Relaxed structures: Fm-3m Ag(100) on Pm-3m BaNbO3(100)

2 cells of Ag(100) on 1 of BaNbO3(100), with [010] along [010]; the film is strained by +0.1% and +0.1% in the plane and −0.2% along its normal. The learned potential PET-MAD placed the film on the substrate, for up to three pairs of terminations. DFT then relaxed up to 6 Å on each side of the interface, with the rest of the substrate held and the rest of the film rigid, and the same atoms of each slab alone.

The interface (Ag12Ba3Nb3O9), relaxed in r2SCAN+rVV10:
27
Lattice="4.0871 0 0 0 4.0871 0 0 0 35.84" pbc="T T F"
O 2.041 2.039 6.58
Ba 0.006 4.086 6.664
O 0 2.042 8.593
Nb 2.043 2.041 8.593
O 2.045 4.084 8.593
O 2.043 2.043 10.644
Ba 4.085 4.083 10.678
Nb 2.042 2.042 12.712
O 4.086 2.042 12.684
O 2.042 4.086 12.684
O 2.042 2.043 14.73
Ba 4.087 4.085 14.77
O 2.043 0 16.691
Nb 2.045 2.041 16.727
O 4.085 2.042 16.691
Ag 0.006 2.038 19.212
Ag 2.049 4.081 19.212
Ag 2.049 2.038 21.189
Ag 0.005 4.082 21.234
Ag 0.005 2.038 23.236
Ag 2.049 4.082 23.236
Ag 2.049 2.038 25.268
Ag 0.005 4.082 25.268
Ag 0.002 2.037 27.312
Ag 2.046 4.08 27.312
Ag 2.045 2.038 29.316
Ag 0.002 4.082 29.316

The strained slab of Fm-3m Ag(100) alone (Ag12), relaxed in r2SCAN+rVV10:
12
Lattice="4.0871 0 0 0 4.0871 0 0 0 24" pbc="T T F"
Ag 0.005 2.038 6.953
Ag 2.049 4.082 6.953
Ag 2.049 2.038 8.96
Ag 0.006 4.081 8.96
Ag 0.007 2.038 10.983
Ag 2.05 4.081 10.983
Ag 2.051 2.037 13.016
Ag 0.007 4.081 13.016
Ag 0.004 2.036 15.06
Ag 2.048 4.079 15.06
Ag 2.047 2.037 17.064
Ag 0.004 4.081 17.064

The interface (Ag12Ba3Nb3O9), relaxed in r2SCAN+rVV10:
27
Lattice="4.0871 0 0 0 4.0871 0 0 0 38.4" pbc="T T F"
O 0.001 2.045 7.409
O 2.042 4.086 7.408
Nb 2.044 2.044 7.477
O 2.045 2.043 9.414
Ba 4.085 4.085 9.371
O 2.046 0 11.47
O 0.002 2.044 11.471
Nb 2.045 2.043 11.476
O 2.045 2.043 13.535
Ba 0.002 4.086 13.538
O 0.002 2.042 15.557
Nb 2.045 2.042 15.609
O 2.045 4.086 15.557
O 2.045 2.043 17.503
Ba 0.002 4.083 17.73
Ag 0.002 2.015 20.823
Ag 2.046 4.059 20.823
Ag 2.046 2.014 22.848
Ag 0.002 4.058 22.844
Ag 0.003 2.014 24.863
Ag 2.046 4.057 24.863
Ag 2.046 2.014 26.877
Ag 0.003 4.057 26.877
Ag 0 2.012 28.92
Ag 2.043 4.056 28.92
Ag 2.043 2.014 30.924
Ag 4.086 4.057 30.924
